Relaxed structures from a DFT study of W on Mo's site at the 1/2⟨111⟩ edge dislocation in Mo (Im-3m)

They can include metastable forms and reference structures, such as a clean host or a free molecule. Learned potentials proposed many of the starting structures, and made any amorphous part.

The defect in the dipole's cell (Mo608W), relaxed in PBEsol with the first 429 atoms held:
609
Lattice="39.4671 0 0 0.48 30.9928 -2.5555 0 0 7.6665" pbc="T T T"
Mo 0.737 15.525 -1.279
Mo 19.166 15.548 -1.276
Mo 3.352 15.666 -1.283
Mo 16.553 15.688 -1.271
Mo 5.978 15.79 -1.285
Mo 13.926 15.808 -1.269
Mo 8.623 15.868 -1.281
Mo 11.278 15.875 -1.274
Mo 0.596 20.058 -1.292
Mo 3.249 20.169 -1.292
Mo 16.651 20.191 -1.264
Mo 5.921 20.255 -1.288
Mo 8.605 20.305 -1.281
Mo 11.294 20.31 -1.274
Mo 13.979 20.27 -1.267
Mo 39.84 24.508 -1.276
Mo 3.116 24.606 -1.279
Mo 16.776 24.633 -1.279
Mo 5.853 24.684 -1.278
Mo 8.585 24.732 -1.278
Mo 11.314 24.739 -1.277
Mo 14.043 24.704 -1.277
Mo 36.798 28.696 -1.271
Mo 39.632 28.833 -1.274
Mo 19.711 28.874 -1.284
Mo 2.982 28.958 -1.275
Mo 16.897 29.002 -1.282
Mo 5.782 29.067 -1.276
Mo 8.563 29.141 -1.276
Mo 14.105 29.103 -1.283
Mo 11.332 29.156 -1.281
Mo 7.921 9.15 -0.061
Mo 0.536 0.027 -0.001
Mo 17.433 0.123 -0.001
Mo 3.369 0.162 -0.002
Mo 6.193 0.287 -0.003
Mo 14.602 0.259 -0.001
Mo 8.998 0.365 -0.001
Mo 11.792 0.355 -0.001
Mo 26 4.092 0.002
Mo 28.751 4.053 -0.001
Mo 31.499 4.063 -0.003
Mo 34.255 4.121 -0.004
Mo 23.237 4.174 0.003
Mo 37.024 4.211 -0.005
Mo 0.342 4.321 -0.009
Mo 20.457 4.281 0.006
Mo 3.151 4.448 -0.015
Mo 17.654 4.41 0.012
Mo 6.005 4.602 -0.018
Mo 14.806 4.567 0.015
Mo 11.882 4.737 0
Mo 8.942 4.756 -0.001
Mo 26.061 8.509 -0.007
Mo 28.769 8.474 -0.003
Mo 31.477 8.481 0.001
Mo 34.185 8.527 0.005
Mo 23.36 8.578 -0.009
Mo 36.887 8.604 0.007
Mo 20.668 8.673 -0.008
Mo 39.581 8.703 0.005
Mo 2.783 8.817 0
Mo 17.996 8.785 -0.003
Mo 15.368 8.926 0.015
Mo 5.402 8.957 -0.021
Mo 10.372 9.237 0.008
Mo 36.768 13.08 0.011
Mo 20.845 13.179 -0.012
Mo 39.395 13.207 0.009
Mo 2.541 13.349 0.006
Mo 18.233 13.32 -0.008
Mo 5.145 13.5 0.004
Mo 15.631 13.474 -0.004
Mo 7.76 13.626 0.002
Mo 13.021 13.609 -0.001
Mo 10.391 13.67 0
Mo 39.271 17.75 -0.011
Mo 2.426 17.883 -0.013
Mo 5.066 17.995 -0.012
Mo 15.719 17.981 0.014
Mo 7.724 18.072 -0.007
Mo 10.396 18.096 0.002
Mo 13.065 18.064 0.01
Mo 39.064 22.264 -0.007
Mo 2.286 22.367 -0.008
Mo 15.813 22.448 0.007
Mo 4.986 22.452 -0.007
Mo 7.693 22.509 -0.004
Mo 10.401 22.529 0.001
Mo 13.109 22.507 0.004
Mo 38.8 26.642 0.008
Mo 2.124 26.756 0.004
Mo 4.898 26.854 0.002
Mo 7.657 26.924 0.001
Mo 10.407 26.95 0
Mo 13.156 26.926 -0.003
Mo 15.914 26.857 -0.004
Mo 35.763 30.797 -0.001
Mo 21.696 30.924 -0.001
Mo 38.594 30.931 -0.001
Mo 12.836 9.119 0.058
Mo 4.847 6.682 1.25
Mo 7.726 6.818 1.226
Mo 30.587 1.847 1.276
Mo 25.041 1.926 1.281
Mo 27.819 1.855 1.279
Mo 33.362 1.905 1.274
Mo 22.242 2.038 1.281
Mo 36.157 2.006 1.274
Mo 38.969 2.127 1.272
Mo 19.421 2.17 1.283
Mo 2.33 2.26 1.269
Mo 16.58 2.319 1.285
Mo 5.179 2.408 1.269
Mo 8.033 2.543 1.271
Mo 13.721 2.477 1.281
Mo 10.875 2.571 1.279
Mo 25.12 6.316 1.276
Mo 27.85 6.268 1.276
Mo 30.578 6.262 1.276
Mo 33.309 6.298 1.277
Mo 22.385 6.396 1.278
Mo 36.044 6.367 1.277
Mo 19.643 6.496 1.283
Mo 38.785 6.46 1.275
Mo 2.066 6.567 1.267
Mo 16.886 6.612 1.296
Mo 14.068 6.742 1.31
Mo 11.056 6.852 1.3
Mo 27.882 10.699 1.27
Mo 30.571 10.69 1.277
Mo 33.258 10.725 1.284
Mo 22.534 10.842 1.262
Mo 25.2 10.752 1.264
Mo 35.934 10.801 1.29
Mo 38.594 10.906 1.29
Mo 1.764 11.03 1.288
Mo 19.887 10.957 1.265
Mo 17.268 11.093 1.27
Mo 4.369 11.178 1.281
Mo 14.681 11.264 1.281
Mo 6.945 11.353 1.271
Mo 12.107 11.42 1.286
Mo 9.524 11.462 1.274
Mo 38.463 15.43 1.279
Mo 1.608 15.573 1.275
Mo 17.425 15.642 1.284
Mo 4.225 15.71 1.271
Mo 6.857 15.822 1.271
Mo 14.804 15.772 1.287
Mo 9.509 15.879 1.276
Mo 12.163 15.86 1.284
Mo 1.477 20.097 1.264
Mo 4.138 20.201 1.263
Mo 14.872 20.248 1.29
Mo 6.814 20.276 1.27
Mo 9.502 20.311 1.276
Mo 12.19 20.302 1.284
Mo 1.288 24.542 1.279
Mo 4.029 24.635 1.277
Mo 6.765 24.704 1.276
Mo 9.495 24.739 1.278
Mo 12.223 24.732 1.278
Mo 14.953 24.684 1.278
Mo 37.745 28.743 1.284
Mo 1.106 28.876 1.282
Mo 3.917 28.997 1.28
Mo 17.833 28.961 1.272
Mo 6.712 29.097 1.28
Mo 12.255 29.145 1.275
Mo 15.033 29.074 1.272
Mo 9.486 29.154 1.278
Mo 37.95 4.246 2.55
Mo 1.275 4.361 2.545
Mo 4.096 4.495 2.539
Mo 6.971 4.659 2.537
Mo 26.964 8.493 2.55
Mo 21.564 8.639 2.547
Mo 24.26 8.552 2.547
Mo 6.254 9.014 2.521
Mo 8.748 9.203 2.507
Mo 19.102 13.271 2.546
Mo 0.676 17.796 2.544
Mo 3.303 17.923 2.542
Mo 5.95 18.025 2.544
Mo 0.491 22.3 2.548
Mo 3.185 22.398 2.547
Mo 5.887 22.475 2.549
Mo 1.48 0.072 2.554
Mo 18.378 0.075 2.554
Mo 4.312 0.206 2.554
Mo 15.544 0.216 2.554
Mo 7.13 0.321 2.553
Mo 12.727 0.331 2.556
Mo 9.93 0.373 2.554
Mo 24.16 4.143 2.558
Mo 26.917 4.074 2.557
Mo 29.666 4.051 2.554
Mo 32.417 4.078 2.552
Mo 35.176 4.148 2.552
Mo 21.386 4.243 2.561
Mo 18.592 4.365 2.566
Mo 15.761 4.51 2.57
Mo 12.871 4.684 2.567
Mo 9.923 4.78 2.555
Mo 29.671 8.472 2.554
Mo 32.38 8.492 2.558
Mo 35.087 8.55 2.561
Mo 37.787 8.635 2.562
Mo 1.008 8.739 2.56
Mo 18.882 8.746 2.551
Mo 3.665 8.86 2.552
Mo 16.235 8.876 2.562
Mo 13.665 9.045 2.599
Mo 11.18 9.222 2.593
Mo 35.006 13.008 2.566
Mo 37.646 13.12 2.566
Mo 0.801 13.253 2.564
Mo 3.409 13.399 2.561
Mo 16.498 13.422 2.551
Mo 6.015 13.547 2.559
Mo 13.892 13.569 2.553
Mo 8.635 13.652 2.557
Mo 11.269 13.661 2.556
Mo 16.6 17.945 2.569
Mo 13.952 18.041 2.567
Mo 8.614 18.086 2.55
Mo 11.287 18.092 2.56
Mo 16.712 22.421 2.562
Mo 8.596 22.52 2.553
Mo 11.304 22.526 2.557
Mo 14.012 22.491 2.56
Mo 39.732 26.682 2.562
Mo 3.05 26.791 2.558
Mo 16.837 26.826 2.55
Mo 5.819 26.882 2.557
Mo 8.574 26.938 2.556
Mo 11.323 26.948 2.554
Mo 14.074 26.907 2.552
Mo 36.706 30.841 2.555
Mo 39.539 30.976 2.555
Mo 28.742 1.844 3.833
Mo 25.969 1.896 3.836
Mo 31.511 1.86 3.83
Mo 34.292 1.935 3.829
Mo 23.177 1.997 3.836
Mo 37.092 2.045 3.829
Mo 20.364 2.124 3.837
Mo 0.443 2.17 3.827
Mo 3.277 2.308 3.824
Mo 17.53 2.267 3.84
Mo 14.674 2.425 3.839
Mo 6.132 2.458 3.825
Mo 8.98 2.568 3.826
Mo 11.822 2.555 3.837
Mo 26.031 6.296 3.831
Mo 28.759 6.262 3.831
Mo 31.488 6.269 3.831
Mo 34.22 6.318 3.832
Mo 23.297 6.366 3.832
Mo 36.957 6.397 3.832
Mo 0.233 6.494 3.828
Mo 20.558 6.461 3.835
Mo 2.987 6.605 3.816
Mo 17.809 6.572 3.845
Mo 5.788 6.724 3.801
Mo 8.73 6.847 3.791
Mo 26.093 10.73 3.821
Mo 28.778 10.691 3.827
Mo 31.467 10.697 3.834
Mo 34.152 10.747 3.842
Mo 23.421 10.809 3.817
Mo 36.823 10.834 3.845
Mo 20.767 10.916 3.819
Mo 39.476 10.945 3.845
Mo 18.138 11.045 3.824
Mo 2.636 11.076 3.842
Mo 5.231 11.236 3.833
Mo 15.54 11.203 3.832
Mo 7.805 11.399 3.826
Mo 12.967 11.376 3.841
Mo 10.387 11.468 3.835
Mo 39.334 15.478 3.833
Mo 2.48 15.62 3.828
Mo 18.296 15.595 3.837
Mo 15.679 15.732 3.841
Mo 5.101 15.752 3.825
Mo 7.739 15.848 3.828
Mo 13.045 15.837 3.841
Mo 10.394 15.881 3.835
Mo 39.184 20.016 3.82
Mo 2.362 20.134 3.819
Mo 5.028 20.23 3.821
Mo 15.762 20.221 3.846
Mo 7.709 20.293 3.827
Mo 10.398 20.313 3.834
Mo 13.085 20.288 3.841
Mo 38.925 24.473 3.838
Mo 2.202 24.575 3.833
Mo 4.942 24.661 3.832
Mo 7.675 24.72 3.832
Mo 10.405 24.741 3.833
Mo 13.133 24.72 3.833
Mo 15.864 24.66 3.832
Mo 38.689 28.789 3.839
Mo 2.045 28.918 3.836
Mo 18.771 28.919 3.827
Mo 4.851 29.034 3.835
Mo 15.964 29.04 3.828
Mo 7.638 29.122 3.835
Mo 13.179 29.128 3.829
Mo 10.409 29.159 3.832
Mo 15.018 6.695 3.86
Mo 12.106 6.833 3.881
Mo 19.324 0.027 5.11
Mo 2.425 0.117 5.11
Mo 5.254 0.248 5.109
Mo 16.488 0.17 5.109
Mo 8.065 0.348 5.109
Mo 13.663 0.298 5.111
Mo 10.86 0.369 5.109
Mo 25.081 4.116 5.113
Mo 27.834 4.061 5.111
Mo 30.582 4.054 5.108
Mo 33.335 4.097 5.107
Mo 22.313 4.207 5.115
Mo 36.099 4.179 5.106
Mo 19.526 4.322 5.119
Mo 38.878 4.283 5.103
Mo 2.211 4.403 5.099
Mo 5.047 4.546 5.093
Mo 16.71 4.458 5.126
Mo 13.843 4.626 5.127
Mo 7.948 4.712 5.099
Mo 10.895 4.772 5.108
Mo 25.16 8.528 5.103
Mo 27.866 8.482 5.106
Mo 30.574 8.474 5.11
Mo 33.283 8.508 5.114
Mo 22.462 8.607 5.102
Mo 35.988 8.576 5.117
Mo 19.774 8.708 5.104
Mo 38.685 8.668 5.117
Mo 1.898 8.776 5.114
Mo 17.114 8.829 5.112
Mo 4.54 8.907 5.101
Mo 14.512 8.981 5.139
Mo 7.095 9.082 5.061
Mo 9.574 9.234 5.087
Mo 35.888 13.042 5.121
Mo 19.972 13.224 5.099
Mo 38.521 13.163 5.121
Mo 1.672 13.3 5.119
Mo 4.277 13.45 5.115
Mo 17.365 13.37 5.104
Mo 14.762 13.523 5.107
Mo 6.886 13.59 5.114
Mo 12.146 13.64 5.111
Mo 9.513 13.667 5.112
Mo 38.4 17.703 5.101
Mo 1.55 17.84 5.099
Mo 17.478 17.906 5.124
Mo 4.184 17.96 5.098
Mo 14.837 18.013 5.123
Mo 6.836 18.051 5.101
Mo 9.504 18.094 5.109
Mo 12.177 18.081 5.118
Mo 1.388 22.334 5.103
Mo 4.085 22.426 5.103
Mo 6.79 22.494 5.105
Mo 9.499 22.527 5.11
Mo 12.207 22.519 5.113
Mo 14.913 22.471 5.117
Mo 37.864 26.6 5.121
Mo 1.196 26.72 5.116
Mo 3.974 26.824 5.113
Mo 17.761 26.792 5.105
Mo 6.739 26.905 5.112
Mo 9.491 26.947 5.111
Mo 12.239 26.94 5.108
Mo 14.993 26.884 5.107
Mo 34.821 30.755 5.111
Mo 37.65 30.886 5.111
Mo 20.75 30.972 5.11
Mo 12.011 9.179 5.168
Mo 6.746 6.771 6.35
Mo 29.665 1.842 6.388
Mo 26.895 1.872 6.391
Mo 32.435 1.88 6.385
Mo 24.11 1.959 6.391
Mo 35.223 1.969 6.385
Mo 21.304 2.08 6.392
Mo 38.03 2.085 6.383
Mo 1.385 2.214 6.382
Mo 18.477 2.218 6.394
Mo 4.227 2.357 6.38
Mo 15.628 2.372 6.396
Mo 7.084 2.505 6.384
Mo 12.77 2.521 6.391
Mo 9.927 2.575 6.386
Mo 24.209 6.34 6.387
Mo 26.94 6.28 6.386
Mo 29.668 6.26 6.387
Mo 32.398 6.281 6.387
Mo 35.132 6.341 6.387
Mo 21.472 6.427 6.389
Mo 37.871 6.428 6.387
Mo 1.149 6.53 6.381
Mo 18.727 6.533 6.397
Mo 3.913 6.644 6.367
Mo 15.956 6.653 6.412
Mo 13.098 6.794 6.433
Mo 9.837 6.851 6.375
Mo 26.987 10.712 6.378
Mo 29.674 10.688 6.385
Mo 32.363 10.709 6.392
Mo 24.31 10.779 6.374
Mo 35.044 10.772 6.399
Mo 21.649 10.878 6.373
Mo 37.71 10.868 6.401
Mo 0.888 10.987 6.401
Mo 19.011 11 6.377
Mo 3.505 11.125 6.396
Mo 16.403 11.146 6.383
Mo 6.089 11.297 6.385
Mo 13.826 11.325 6.396
Mo 8.665 11.438 6.381
Mo 11.248 11.452 6.396
Mo 37.592 15.383 6.391
Mo 29.686 19.536 -1.282
Mo 27.104 19.624 -1.289
Mo 32.27 19.6 -1.27
Mo 24.53 19.795 -1.278
Mo 34.843 19.764 -1.279
Mo 37.437 19.926 -1.289
Mo 21.933 19.953 -1.27
Mo 19.305 20.083 -1.266
Mo 27.962 24.17 -1.33
Mo 25.051 24.308 -1.306
Mo 22.263 24.427 -1.292
Mo 37.087 24.398 -1.263
Mo 19.515 24.538 -1.282
Mo 28.252 28.446 -1.284
Mo 31.094 28.434 -1.273
Mo 33.942 28.544 -1.273
Mo 25.399 28.575 -1.286
Mo 22.544 28.732 -1.286
Mo 31.344 24.154 -1.237
Mo 34.286 24.278 -1.248
Mo 28.785 12.909 -0.007
Mo 31.458 12.915 0.003
Mo 26.12 12.959 -0.013
Mo 34.122 12.976 0.009
Mo 23.472 13.055 -0.015
Mo 28.804 17.34 -0.002
Mo 26.18 17.432 0
Mo 31.436 17.35 -0.004
Mo 34.058 17.453 -0.005
Mo 23.574 17.577 0.003
Mo 36.664 17.602 -0.007
Mo 20.97 17.727 0.008
Mo 18.353 17.863 0.012
Mo 28.896 21.779 -0.04
Mo 31.329 21.798 0.05
Mo 26.407 21.956 -0.049
Mo 33.821 21.987 0.034
Mo 23.835 22.123 -0.009
Mo 36.409 22.142 0.002
Mo 21.189 22.253 0.003
Mo 18.507 22.36 0.006
Mo 30.15 26.22 -0.002
Mo 27.201 26.32 -0.013
Mo 33.102 26.342 0.016
Mo 24.311 26.491 -0.017
Mo 35.978 26.508 0.014
Mo 21.481 26.635 -0.012
Mo 18.687 26.756 -0.007
Mo 30.145 30.628 -0.001
Mo 27.347 30.669 -0.002
Mo 32.944 30.68 0.001
Mo 24.53 30.784 -0.001
Mo 29.014 24.151 1.25
Mo 26.004 24.259 1.241
Mo 27.909 15.142 1.27
Mo 30.564 15.122 1.277
Mo 25.268 15.228 1.267
Mo 33.214 15.18 1.283
Mo 35.846 15.292 1.283
Mo 22.647 15.357 1.27
Mo 20.036 15.499 1.277
Mo 30.549 19.54 1.28
Mo 27.966 19.582 1.266
Mo 33.129 19.648 1.283
Mo 25.391 19.735 1.272
Mo 35.704 19.823 1.272
Mo 22.803 19.905 1.283
Mo 20.184 20.041 1.288
Mo 38.309 19.972 1.265
Mo 17.538 20.157 1.291
Mo 32.345 24.183 1.33
Mo 35.227 24.32 1.303
Mo 23.186 24.387 1.257
Mo 38.007 24.436 1.286
Mo 20.429 24.503 1.271
Mo 17.688 24.603 1.276
Mo 29.199 28.43 1.274
Mo 26.352 28.524 1.272
Mo 32.041 28.458 1.282
Mo 34.895 28.594 1.284
Mo 23.494 28.681 1.269
Mo 20.652 28.829 1.27
Mo 27.007 12.936 2.544
Mo 24.353 13.019 2.54
Mo 21.719 13.135 2.542
Mo 34.927 17.501 2.549
Mo 37.531 17.653 2.547
Mo 29.702 21.768 2.548
Mo 27.234 21.881 2.492
Mo 24.702 22.073 2.534
Mo 25.266 26.434 2.538
Mo 22.419 26.589 2.541
Mo 19.616 26.717 2.547
Mo 29.676 12.905 2.552
Mo 32.348 12.93 2.561
Mo 29.681 17.331 2.553
Mo 27.052 17.391 2.554
Mo 32.313 17.375 2.552
Mo 24.442 17.527 2.557
Mo 21.839 17.678 2.561
Mo 19.227 17.819 2.566
Mo 32.155 21.851 2.615
Mo 34.673 22.045 2.575
Mo 22.075 22.214 2.556
Mo 37.291 22.186 2.553
Mo 19.404 22.326 2.561
Mo 31.13 26.244 2.554
Mo 28.19 26.266 2.552
Mo 34.068 26.399 2.572
Mo 36.923 26.555 2.568
Mo 28.282 30.646 2.554
Mo 31.076 30.636 2.555
Mo 25.472 30.741 2.554
Mo 33.881 30.715 2.556
Mo 22.641 30.876 2.555
Mo 28.794 15.126 3.828
Mo 31.449 15.134 3.835
Mo 26.146 15.193 3.823
Mo 34.094 15.212 3.839
Mo 23.519 15.311 3.824
Mo 36.72 15.337 3.837
Mo 20.906 15.451 3.83
Mo 28.827 19.549 3.824
Mo 31.412 19.563 3.838
Mo 26.248 19.676 3.824
Mo 33.986 19.703 3.836
Mo 23.668 19.852 3.835
Mo 36.569 19.877 3.825
Mo 21.06 19.998 3.842
Mo 18.423 20.121 3.846
Mo 26.977 24.208 3.786
Mo 30.217 24.15 3.847
Mo 24.116 24.347 3.807
Mo 21.345 24.466 3.823
Mo 18.601 24.572 3.83
Mo 30.147 28.427 3.834
Mo 27.303 28.48 3.828
Mo 32.99 28.497 3.837
Mo 24.446 28.628 3.824
Mo 35.847 28.645 3.84
Mo 21.597 28.781 3.825
Mo 33.326 24.23 3.872
Mo 36.161 24.359 3.853
W 28.062 21.825 5.049
Mo 27.895 12.92 5.102
Mo 30.568 12.907 5.111
Mo 25.235 12.987 5.097
Mo 33.236 12.95 5.119
Mo 22.594 13.094 5.096
Mo 30.559 17.334 5.109
Mo 27.926 17.36 5.11
Mo 33.187 17.411 5.107
Mo 25.309 17.476 5.112
Mo 22.707 17.628 5.115
Mo 35.796 17.551 5.105
Mo 20.099 17.774 5.12
Mo 30.523 21.766 5.135
Mo 25.548 22.018 5.08
Mo 35.539 22.094 5.12
Mo 22.953 22.169 5.107
Mo 38.176 22.226 5.106
Mo 20.297 22.29 5.115
Mo 17.61 22.392 5.118
Mo 29.177 26.234 5.112
Mo 32.124 26.288 5.119
Mo 26.228 26.376 5.093
Mo 23.362 26.542 5.094
Mo 35.027 26.456 5.126
Mo 20.547 26.677 5.1
Mo 29.214 30.632 5.11
Mo 26.41 30.702 5.109
Mo 32.009 30.653 5.111
Mo 23.586 30.829 5.11
Mo 32.992 21.915 5.162
Mo 29.678 15.12 6.385
Mo 27.026 15.164 6.379
Mo 32.332 15.153 6.393
Mo 34.971 15.25 6.395
Mo 24.393 15.268 6.378
Mo 21.776 15.403 6.383
